Relaxed structures from a DFT study of these cases:
- tetrakis(dimethylamido)hafnium adsorbed on a full inhibitor layer of butylphosphonic acid (bound by BuPO3H2 → PC4H10O3* + H*; 3.8 per nm²) on bare C54-TiSi2(001)
- the reaction [C4H10O3P]H* + Hf(NMe2)4 → [C4H10O3P]Hf(NMe2)3* + HNMe2 (Hf(NMe2)4 = tetrakis(dimethylamido)hafnium) at a full inhibitor layer of butylphosphonic acid (bound by BuPO3H2 → PC4H10O3* + H*; 3.8 per nm²) on bare C54-TiSi2(001)
- the reaction Hf(NMe2)4 → C8H23HfN4* + H* (by C-H scission; Hf(NMe2)4 = tetrakis(dimethylamido)hafnium) at a full inhibitor layer of butylphosphonic acid (bound by BuPO3H2 → PC4H10O3* + H*; 3.8 per nm²) on bare C54-TiSi2(001)
- the reaction Hf(NMe2)4 → Hf(NMe2)3* + NMe2* (Hf(NMe2)4 = tetrakis(dimethylamido)hafnium) at a full inhibitor layer of butylphosphonic acid (bound by BuPO3H2 → PC4H10O3* + H*; 3.8 per nm²) on bare C54-TiSi2(001)
- tetrakis(dimethylamido)hafnium adsorbed on a full inhibitor layer of butylphosphonic acid (bound by BuPO3H2 → PC4H10O3* + H*; 3.8 per nm²), less one molecule per cell, on bare C54-TiSi2(001)
- the reaction [C4H9O3P]H* + Hf(NMe2)4 → [C4H9O3P]Hf(NMe2)3* + HNMe2 (Hf(NMe2)4 = tetrakis(dimethylamido)hafnium) at a full inhibitor layer of butylphosphonic acid (bound by BuPO3H2 → PC4H10O3* + H*; 3.8 per nm²), less one molecule per cell, on bare C54-TiSi2(001)
- the reaction Hf(NMe2)4 → C8H23HfN4* + H* (by C-H scission; Hf(NMe2)4 = tetrakis(dimethylamido)hafnium) at a full inhibitor layer of butylphosphonic acid (bound by BuPO3H2 → PC4H10O3* + H*; 3.8 per nm²), less one molecule per cell, on bare C54-TiSi2(001)

They can include metastable forms and reference structures, such as a clean host or a free molecule. Learned potentials proposed many of the starting structures, and made any amorphous part.

A slab (C32H90HfN4O18P6Si64Ti32), relaxed in r2SCAN+rVV10 with the first 48 atoms held:
247
Lattice="12.5473 0 0 -1.763 12.492 0 0 0 32.5" pbc="T T F"
Si 4.962 0.254 6
Ti 2.242 0.781 6
Si 12.07 1.307 6
Si 9.447 1.816 6
Ti 6.727 2.342 6
Si 4.008 2.869 6
Si 1.384 3.377 6
Ti 11.212 3.904 6
Si 8.493 4.43 6
Si 5.869 4.939 6
Ti 3.15 5.465 6
Si 0.43 5.992 6
Si 10.354 6.5 6
Ti 7.634 7.027 6
Si 4.915 7.553 6
Si 2.292 8.062 6
Ti -0.428 8.588 6
Si 9.4 9.115 6
Si 6.776 9.623 6
Ti 4.057 10.15 6
Si 1.338 10.676 6
Si -1.286 11.184 6
Ti 8.542 11.711 6
Si 5.822 12.238 6
Ti 0 0 8.127
Si 9.828 0.527 8.127
Si 7.204 1.035 8.127
Ti 4.485 1.562 8.127
Si 1.765 2.088 8.127
Si 11.689 2.596 8.127
Ti 8.97 3.123 8.127
Si 6.25 3.65 8.127
Si 3.627 4.158 8.127
Ti 0.907 4.684 8.127
Si 10.735 5.211 8.127
Si 8.112 5.719 8.127
Ti 5.392 6.246 8.127
Si 2.673 6.773 8.127
Si 0.049 7.281 8.127
Ti 9.877 7.808 8.127
Si 7.158 8.334 8.127
Si 4.534 8.842 8.127
Ti 1.815 9.369 8.127
Si -0.905 9.896 8.127
Si 9.019 10.404 8.127
Ti 6.299 10.931 8.127
Si 3.58 11.457 8.127
Si 0.956 11.965 8.127
Si 8.163 2.033 10.215
Si 5.249 2.713 10.241
Ti 2.683 3.124 10.232
Si 9.873 4.241 10.219
Ti 3.617 7.776 10.224
Si 9.933 11.357 10.228
Si 3.564 0.559 10.34
Si 0.917 1.03 10.293
Ti 10.748 1.546 10.346
Si 0.003 3.607 10.262
Si 4.446 5.24 10.296
Si 1.843 5.669 10.319
Ti -0.862 6.242 10.259
Si 8.914 6.821 10.252
Si 6.303 7.309 10.263
Si 0.908 8.251 10.265
Si 10.811 8.842 10.268
Ti 8.06 9.406 10.312
Si 5.336 9.903 10.26
Si 2.75 10.362 10.29
Ti 0.065 10.896 10.301
Si 7.243 11.947 10.309
Ti 7.172 4.664 10.411
Ti 4.494 12.481 10.371
Si 6.688 2.225 12.036
H 3.991 12.07 12.114
Si 10.226 3.145 12.259
Si -0.364 4.81 12.288
Si 8.644 8.043 12.314
Si 2.964 8.974 12.319
Si 0.53 9.408 12.349
Si 9.596 12.467 12.259
Si 2.868 1.833 12.368
Si 2.118 4.294 12.429
Ti 9.588 5.629 12.408
Si 6.684 6.214 12.363
Si 4.048 6.49 12.356
Si 11.238 7.561 12.374
Si 5.562 11.324 12.376
Ti 2.096 11.613 12.442
Si -0.467 12.319 12.408
Ti 5.76 8.663 12.482
Ti 0.274 2.278 12.594
Ti 4.753 3.944 12.564
Ti 1.378 6.916 12.583
Ti 10.463 10.062 12.58
Si 7.85 10.717 12.617
Ti 8.847 0.902 12.652
H 4.144 9.647 13.15
Si 8.031 3.908 13.161
H 4.013 2.132 13.349
H 10.742 6.604 13.639
H 5.662 12.447 13.55
H 8.886 5.192 13.988
O 2.703 11.919 14.221
O 12.048 2.062 14.412
O 7.85 10.55 14.376
O 9.647 1.147 14.453
O 4.999 4.001 14.521
O 6.092 8.714 14.494
O 1.368 6.851 14.563
O 10.571 9.698 14.582
O 7.486 3.62 14.727
H 3.674 5.216 15.14
H 9.199 8.741 15.236
P 7.181 9.448 15.239
P 10.848 1.63 15.28
O 0.383 9.638 15.365
P 6.141 3.752 15.541
H 10.177 3.873 15.629
O 8.344 8.457 15.646
H 6.145 6.109 15.748
O 3.288 8.075 15.747
P -1.056 10.143 15.737
H 2.408 0.446 15.789
P 2.289 6.88 15.761
H 1.183 10.099 15.794
P 2.781 11.963 15.761
H 3.698 1.649 15.95
O 3.156 5.588 15.887
H 2.995 9.02 15.919
O -1.067 11.616 16.015
H 10.357 12.424 16.106
H 6.023 1.003 16.231
O 4.193 12.48 16.2
O 11.271 0.534 16.278
C 3.343 0.675 16.305
C 10.319 3.009 16.288
O 2.543 10.574 16.332
O 5.972 2.555 16.413
H 5.979 11.081 16.375
C 6.229 5.284 16.469
H 9.328 2.751 16.681
C 6.565 10.222 16.72
H 8.329 5.669 16.754
H -0.261 3.538 17.023
H 11.206 8.156 17.001
H 5.311 5.301 17.067
H 0.521 6.168 17.116
H 8.555 10.982 17.052
C 11.044 9.219 17.212
H 5.858 9.541 17.203
C 1.345 6.871 17.273
H 0.905 7.869 17.35
C 11.289 3.321 17.426
C 7.442 5.48 17.368
H 9.979 9.343 17.412
H 1.115 1.421 17.604
H 10.82 5.407 17.702
C 7.7 10.659 17.653
C 3.118 0.69 17.815
H 6.953 7.532 17.752
H 7.632 4.567 17.939
H 8.815 0.183 17.961
H 2.295 2.672 17.961
H 11.401 2.429 18.051
H 4.118 7.234 18.088
H 1.096 12.172 18.15
C 1.999 1.645 18.211
H 0.388 9.719 18.154
H 8.03 9.798 18.244
H 4.043 0.968 18.336
C 10.81 4.479 18.289
C 7.215 6.64 18.331
C -0.678 9.683 18.414
H 7.397 2.33 18.544
H 2.453 5.479 18.498
C 2.13 6.524 18.543
H 5.068 3.296 18.575
H 9.763 4.31 18.558
H 9.288 7.194 18.614
C 7.349 11.819 18.576
H 3.04 8.469 18.692
H -0.953 10.715 18.655
C 3.33 7.421 18.824
H 3.982 11.794 18.796
H 9.402 12.449 18.832
H 6.342 6.412 18.953
C 8.413 6.938 19.216
H 6.481 11.569 19.197
H 0.153 4.717 19.33
H 2.792 10.596 19.313
H 1.434 6.598 19.385
H -0.713 7.75 19.356
H 4.52 10.234 19.441
C 8.539 12.193 19.452
C 7.396 2.423 19.639
C 11.634 4.636 19.557
C -0.865 8.799 19.64
C 3.772 11.036 19.551
C 1.654 1.537 19.689
C 5.191 3.376 19.664
H 8.677 6.074 19.831
H 1.287 0.533 19.927
H 7.874 3.384 19.9
H 5.607 4.375 19.877
H 8.214 7.775 19.89
H 8.028 1.628 20.047
H 0.878 2.249 19.979
H 10.646 8.87 19.986
H 10.084 0.557 20.094
H 4.201 3.32 20.125
H 11.34 5.521 20.127
H 8.824 11.36 20.103
N 6.052 2.332 20.177
H 11.505 3.766 20.205
C 3.872 7.204 20.229
H 2.532 1.716 20.317
H 4.128 6.153 20.391
H 4.77 7.797 20.409
H 1.131 9.047 20.43
C 0.096 9.173 20.759
N 3.797 11.605 20.874
H 3.131 7.484 20.983
H -0.028 10.22 21.049
Hf 5.712 0.973 21.648
H -0.052 8.557 21.648
H 2.711 10.058 21.85
H 4.477 9.877 21.901
C 3.658 10.612 21.922
H 6.483 11.747 22.061
H 1.934 1.069 22.615
N 4.004 1.494 22.629
H 1.235 12.149 22.629
H 9.391 0.458 22.674
H 2.951 3.33 22.667
H 4.709 3.474 22.762
N 7.344 0.959 22.89
H 3.682 11.086 22.914
C 6.65 12.478 22.857
C 2.88 0.673 23.014
C 3.858 2.862 23.082
H 8.491 2.495 23.79
H 6.735 11.928 23.808
C 7.551 1.94 23.932
H 6.738 2.672 23.949
H 2.772 0.612 24.107
H 3.791 2.933 24.179
H 7.594 1.478 24.931

A slab (C32H90HfN4O18P6Si64Ti32), relaxed in r2SCAN+rVV10 with the first 48 atoms held:
247
Lattice="12.5473 0 0 -1.763 12.492 0 0 0 32.5" pbc="T T F"
Si 4.962 0.254 6
Ti 2.242 0.781 6
Si 12.07 1.307 6
Si 9.447 1.816 6
Ti 6.727 2.342 6
Si 4.008 2.869 6
Si 1.384 3.377 6
Ti 11.212 3.904 6
Si 8.493 4.43 6
Si 5.869 4.939 6
Ti 3.15 5.465 6
Si 0.43 5.992 6
Si 10.354 6.5 6
Ti 7.634 7.027 6
Si 4.915 7.553 6
Si 2.292 8.062 6
Ti -0.428 8.588 6
Si 9.4 9.115 6
Si 6.776 9.623 6
Ti 4.057 10.15 6
Si 1.338 10.676 6
Si -1.286 11.184 6
Ti 8.542 11.711 6
Si 5.822 12.238 6
Ti 0 0 8.127
Si 9.828 0.527 8.127
Si 7.204 1.035 8.127
Ti 4.485 1.562 8.127
Si 1.765 2.088 8.127
Si 11.689 2.596 8.127
Ti 8.97 3.123 8.127
Si 6.25 3.65 8.127
Si 3.627 4.158 8.127
Ti 0.907 4.684 8.127
Si 10.735 5.211 8.127
Si 8.112 5.719 8.127
Ti 5.392 6.246 8.127
Si 2.673 6.773 8.127
Si 0.049 7.281 8.127
Ti 9.877 7.808 8.127
Si 7.158 8.334 8.127
Si 4.534 8.842 8.127
Ti 1.815 9.369 8.127
Si -0.905 9.896 8.127
Si 9.019 10.404 8.127
Ti 6.299 10.931 8.127
Si 3.58 11.457 8.127
Si 0.956 11.965 8.127
Si 8.167 2.028 10.216
Si 5.248 2.715 10.238
Ti 2.682 3.125 10.232
Si 9.875 4.238 10.219
Si 8.913 6.821 10.249
Ti 3.615 7.778 10.225
Si 9.932 11.357 10.229
Si 3.566 0.557 10.341
Si 0.918 1.03 10.292
Ti 10.75 1.545 10.348
Si 0.002 3.612 10.264
Si 4.443 5.242 10.295
Si 1.841 5.672 10.319
Ti -0.864 6.242 10.259
Si 6.301 7.308 10.262
Si 0.909 8.25 10.266
Si 10.811 8.84 10.269
Ti 8.06 9.407 10.312
Si 5.337 9.903 10.261
Si 2.749 10.363 10.291
Ti 0.064 10.895 10.303
Si 7.244 11.948 10.311
Ti 7.172 4.662 10.412
Ti 4.496 12.48 10.372
Si 6.678 2.203 12.032
H 3.997 12.062 12.118
Si 10.226 3.144 12.26
Si -0.365 4.817 12.29
Si 8.646 8.043 12.311
Si 2.967 8.984 12.32
Si 0.528 9.403 12.349
Si 9.6 12.467 12.262
Si 2.873 1.836 12.367
Si 2.118 4.299 12.426
Ti 9.579 5.627 12.402
Si 6.683 6.216 12.36
Si 4.05 6.493 12.352
Si 11.237 7.556 12.378
Si 5.571 11.323 12.374
Ti 2.095 11.612 12.446
Si -0.467 12.32 12.406
Ti 5.761 8.661 12.482
Ti 0.282 2.282 12.587
Ti 4.756 3.947 12.557
Ti 1.385 6.918 12.591
Ti 10.46 10.062 12.576
Si 7.856 10.715 12.625
Ti 8.862 0.903 12.671
Si 8.008 3.899 13.131
H 4.153 9.655 13.147
H 4.017 2.143 13.348
H 10.734 6.601 13.642
H 5.672 12.449 13.553
H 8.842 5.191 13.967
O 2.686 11.929 14.23
O 12.086 2.058 14.41
O 7.845 10.548 14.384
O 9.705 1.107 14.468
O 4.989 4.038 14.52
O 6.097 8.702 14.491
O 1.396 6.855 14.571
O 10.555 9.702 14.579
O 7.464 3.59 14.695
H 3.721 5.205 15.153
H 9.215 8.74 15.219
P 7.191 9.429 15.237
P 10.869 1.693 15.286
H 10.014 3.851 15.272
O 0.364 9.709 15.326
P 6.134 3.744 15.527
O 8.36 8.437 15.619
P -1.082 10.167 15.737
H 6.169 6.101 15.807
P 2.319 6.869 15.77
O 3.314 8.067 15.769
H 1.172 10.119 15.787
P 2.776 11.949 15.77
H 2.381 0.391 15.869
O 3.187 5.579 15.89
H 3.011 9.014 15.926
H 3.652 1.619 16.007
O -1.152 11.631 16.04
C 10.27 3.169 16.088
H 12.068 0.032 16.202
H 6.014 0.99 16.224
O 4.187 12.467 16.21
O 2.552 10.551 16.323
C 3.329 0.632 16.357
O 11.3 0.715 16.402
O 5.938 2.542 16.384
H 5.976 11.025 16.422
C 6.303 5.251 16.487
H 9.322 2.911 16.571
H 8.421 5.619 16.569
H -0.287 3.78 16.709
C 6.587 10.171 16.738
H 11.273 8.15 16.97
C 11.226 3.853 17.069
H 10.979 4.923 17.081
H 0.522 6.175 17.1
H 8.559 10.989 17.063
H 5.447 5.255 17.172
C 11.077 9.203 17.203
H 5.904 9.463 17.219
C 7.608 5.385 17.264
C 1.369 6.845 17.279
H 0.963 7.854 17.39
H 10.014 9.288 17.427
H 7.861 4.435 17.744
C 7.727 10.609 17.664
H 1.127 1.289 17.798
C 3.164 0.608 17.875
H 7.239 7.416 17.855
H 8.785 0.09 18.089
H 2.293 2.558 18.146
H 4.137 7.132 18.104
H 0.428 9.723 18.119
H 8.1 9.733 18.207
H 1.188 12.074 18.194
C 7.514 6.469 18.331
H 4.103 0.898 18.363
C 2.039 1.513 18.363
H 7.323 2.289 18.407
H 2.453 5.383 18.439
H 9.629 6.91 18.43
C -0.634 9.677 18.395
H 11.438 2.273 18.519
C 11.127 3.321 18.494
C 2.143 6.428 18.534
H -0.916 10.708 18.636
H 4.975 3.245 18.696
H 4.027 11.663 18.722
C 7.346 11.701 18.653
H 10.074 3.336 18.8
H 3.075 8.352 18.764
C 3.354 7.297 18.851
H 6.699 6.219 19.02
H 9.379 12.38 18.961
C 8.813 6.633 19.102
H 0.468 4.106 19.209
H 4.539 10.071 19.305
H 2.825 10.512 19.318
H 6.49 11.387 19.26
H 11.645 5.195 19.449
H 1.445 6.469 19.377
H -0.648 7.748 19.353
C 7.414 2.377 19.498
C 11.955 4.145 19.468
C 3.84 10.904 19.482
H 9.095 5.7 19.599
C -0.793 8.799 19.63
C 8.52 12.058 19.556
H 7.876 3.353 19.724
H 8.108 1.605 19.845
C 5.215 3.296 19.768
C 1.791 1.325 19.854
H 8.735 7.407 19.869
H 5.656 4.289 19.957
H 10.725 8.874 19.995
H 1.492 0.293 20.065
H 10.03 0.371 20.25
H 1.003 1.979 20.228
N 6.127 2.246 20.158
C 3.899 7.016 20.243
H 8.827 11.194 20.154
H 4.285 3.226 20.336
H 2.699 1.522 20.432
H 4.139 5.956 20.362
H 4.809 7.586 20.439
H 1.218 9.037 20.39
H 11.849 3.787 20.493
C 0.188 9.181 20.729
N 3.996 11.453 20.805
H 3.168 7.277 21.013
H 0.08 10.233 21.004
Hf 6.042 0.805 21.581
H 0.045 8.582 21.63
H 4.675 9.694 21.787
H 2.915 9.928 21.815
C 3.881 10.453 21.849
H 1.458 12.086 22.368
H 9.443 2.247 22.457
H 7.838 2.987 22.485
N 7.827 0.885 22.592
H 7.892 12.317 22.677
N 4.449 1.242 22.777
H 3.953 10.916 22.845
H 6.438 11.321 22.803
H 2.345 1.046 22.869
C 8.434 2.164 22.894
C 3.261 0.459 23.034
C 6.87 12.284 23.086
H 5.428 2.987 23.429
H 3.663 3.086 23.457
C 4.516 2.412 23.628
H 8.536 2.332 23.978
H 3.228 0.093 24.073
H 6.964 12.301 24.183
H 4.52 2.15 24.697

A slab (C32H90HfN4O18P6Si64Ti32), relaxed in r2SCAN+rVV10 with the first 48 atoms held:
247
Lattice="12.5473 0 0 -1.763 12.492 0 0 0 32.5" pbc="T T F"
Si 4.962 0.254 6
Ti 2.242 0.781 6
Si 12.07 1.307 6
Si 9.447 1.816 6
Ti 6.727 2.342 6
Si 4.008 2.869 6
Si 1.384 3.377 6
Ti 11.212 3.904 6
Si 8.493 4.43 6
Si 5.869 4.939 6
Ti 3.15 5.465 6
Si 0.43 5.992 6
Si 10.354 6.5 6
Ti 7.634 7.027 6
Si 4.915 7.553 6
Si 2.292 8.062 6
Ti -0.428 8.588 6
Si 9.4 9.115 6
Si 6.776 9.623 6
Ti 4.057 10.15 6
Si 1.338 10.676 6
Si -1.286 11.184 6
Ti 8.542 11.711 6
Si 5.822 12.238 6
Ti 0 0 8.127
Si 9.828 0.527 8.127
Si 7.204 1.035 8.127
Ti 4.485 1.562 8.127
Si 1.765 2.088 8.127
Si 11.689 2.596 8.127
Ti 8.97 3.123 8.127
Si 6.25 3.65 8.127
Si 3.627 4.158 8.127
Ti 0.907 4.684 8.127
Si 10.735 5.211 8.127
Si 8.112 5.719 8.127
Ti 5.392 6.246 8.127
Si 2.673 6.773 8.127
Si 0.049 7.281 8.127
Ti 9.877 7.808 8.127
Si 7.158 8.334 8.127
Si 4.534 8.842 8.127
Ti 1.815 9.369 8.127
Si -0.905 9.896 8.127
Si 9.019 10.404 8.127
Ti 6.299 10.931 8.127
Si 3.58 11.457 8.127
Si 0.956 11.965 8.127
Si 8.157 2.013 10.214
Si 5.244 2.697 10.222
Ti 2.686 3.126 10.225
Si 8.922 6.821 10.247
Si 6.317 7.295 10.232
Ti 3.624 7.775 10.21
Si 5.343 9.889 10.233
Si 3.585 0.502 10.298
Si 0.901 1.044 10.293
Si 0.006 3.606 10.264
Si 9.914 4.178 10.274
Si 4.465 5.231 10.264
Si 1.821 5.707 10.303
Ti -0.875 6.262 10.262
Si 0.885 8.273 10.287
Si 10.81 8.873 10.289
Ti 8.057 9.41 10.306
Si 2.747 10.365 10.299
Ti 0.057 10.9 10.283
Si 9.894 11.405 10.292
Si 7.263 11.938 10.305
Ti 10.733 1.565 10.411
Ti 7.185 4.652 10.408
Ti 4.497 12.458 10.362
Si 6.637 2.18 12.012
H 3.966 11.98 12.097
Si 3.005 1.762 12.258
Si -0.387 4.809 12.269
Si 6.636 6.182 12.321
Si 4.024 6.443 12.303
Si 8.702 8.097 12.308
Si 2.972 8.963 12.297
Si 5.613 11.223 12.326
Si 11.362 0.064 12.358
Si 2.163 4.396 12.355
Ti 9.599 5.621 12.372
Si 11.257 7.58 12.401
Ti 5.771 8.617 12.424
Si 0.543 9.478 12.398
Si -0.431 12.321 12.356
Si 10.279 3.07 12.545
Ti 4.765 3.947 12.511
Ti 2.104 11.594 12.508
Ti 8.712 0.831 12.608
Ti 0.468 2.322 12.613
Ti 1.385 6.936 12.608
Ti 10.504 10.139 12.654
Si 7.888 10.655 12.797
Si 7.98 3.91 13.05
H 4.177 9.649 13.092
H 4.145 2.087 13.242
H 5.593 12.358 13.45
H 10.747 6.588 13.64
H 8.716 5.316 13.862
O 10.916 2.635 14.172
O 6.06 8.571 14.381
O 2.567 11.746 14.397
O 4.894 4.014 14.526
O 9.027 1.06 14.584
O 7.372 3.775 14.628
O 1.465 6.809 14.595
O 7.815 10.348 14.58
H 8.628 7.561 14.677
O 10.647 10.169 14.669
N 0.933 2.144 14.801
H 2.278 0.515 14.904
H 0.629 10.208 14.862
H 0.001 4.05 15.029
H 0.162 1.522 15.052
H 3.017 2.107 15.166
P 7.183 9.095 15.241
P 10.137 1.833 15.29
H 3.805 4.928 15.257
O 3.773 7.635 15.347
C 2.133 1.496 15.352
P 6.046 3.437 15.395
C 0.706 3.406 15.547
H 10.483 4.65 15.47
O 8.278 7.977 15.497
H 3.644 8.691 15.517
H 6.499 0.462 15.583
H 1.652 3.924 15.625
O 5.931 1.992 15.723
P 2.559 6.757 15.658
P 3.291 11.377 15.708
O 4.756 11.957 15.666
O 0.355 10.331 15.795
O 3.124 5.32 15.882
O 11.128 0.95 16.033
H 8.876 5.024 16.002
O 3.379 9.907 15.972
P -1.213 10.275 16.014
C 9.785 4.499 16.296
H 2.018 1.372 16.427
C 9.487 3.008 16.494
H -0.954 7.997 16.529
H 8.42 2.804 16.563
H 0.328 3.181 16.551
H 5.933 5.479 16.632
H 7.195 12.227 16.843
C 6.13 4.432 16.895
H 5.719 8.622 16.898
C 6.538 9.352 16.881
H 6.059 10.33 16.899
O -1.557 11.492 16.865
H 9.997 8.574 16.964
C 11.06 8.82 17.02
H 4.514 0.737 17.06
H 1.339 8.144 17.096
H 1.442 12.032 17.07
C 2.522 12.162 17.131
H 7.167 4.384 17.235
C 1.867 7.197 17.24
H 10.582 6.179 17.329
H 9.917 2.661 17.438
H 1.124 6.434 17.502
H 7.956 0.97 17.615
C 10.355 5.136 17.551
H 4.165 4.136 17.745
C 8.648 0.135 17.81
H 11.307 4.654 17.795
H 8 8.163 17.916
C 5.208 3.944 18.012
Hf 11.745 0.362 18.094
H 5.309 2.858 18.11
H 3.589 8.179 18.055
C 7.454 9.097 18.078
H 8.205 9.889 18.184
H 2.225 1.414 18.277
H 1.998 3.164 18.323
H 3.566 6.442 18.347
C 2.939 7.34 18.323
H 4.106 11.214 18.284
H 6.293 11.858 18.327
C 3.075 11.556 18.431
C -1.052 9.024 18.476
H -0.006 9.351 18.514
N 9.775 0.538 18.62
H 8.542 5.713 18.586
N 0.241 2.036 18.682
C 9.408 5.062 18.742
H 2.499 10.657 18.678
C 1.675 2.212 18.776
H 9.029 4.048 18.889
H -0.622 6.963 18.94
H 10.907 9.845 18.896
H 5.744 8.377 19.146
H 5.536 5.687 19.242
H 10.266 7.443 19.196
C 11.299 7.775 19.324
H 5.49 0.873 19.375
C 5.528 4.596 19.354
C 6.641 8.965 19.365
H 11.067 2.953 19.501
H -0.052 3.981 19.456
H -0.12 12.108 19.502
C 4.822 0.035 19.606
C -0.397 2.947 19.615
H 1.665 8.444 19.638
H 3.822 0.465 19.723
H 8.708 1.97 19.747
H 6.545 4.317 19.654
H 9.889 5.364 19.674
C 2.337 7.582 19.7
H 6.284 9.952 19.682
H 2.008 2.222 19.825
C 9.296 1.048 19.889
N 10.362 11.85 19.866
H 1.71 6.727 19.978
H 3.526 4.519 20.186
H 7.657 7.258 20.224
C -0.806 11.849 20.316
H 8.629 0.327 20.385
C 4.539 4.19 20.437
H 4.51 3.103 20.547
C 7.41 8.289 20.492
H 8.481 11.213 20.522
H 10.115 1.267 20.573
H 3.944 8.748 20.564
H -0.162 2.689 20.661
H 8.345 8.808 20.704
H -0.496 10.857 20.678
H 4.096 7.011 20.838
C 3.382 7.836 20.776
C -0.979 7.959 20.812
H 4.486 11.427 20.812
C 9.503 11.308 20.887
C 3.488 11.865 20.907
H 0.009 8.384 21
H 1.13 0.072 21.137
H 9.839 10.314 21.212
H 2.801 11.06 21.179
H 11.516 7.003 21.337
H 10.835 8.625 21.268
H 4.799 4.618 21.407
H 6.824 8.263 21.413
H 5.277 0.085 21.735
H 2.919 7.951 21.759
H 9.486 11.937 21.794
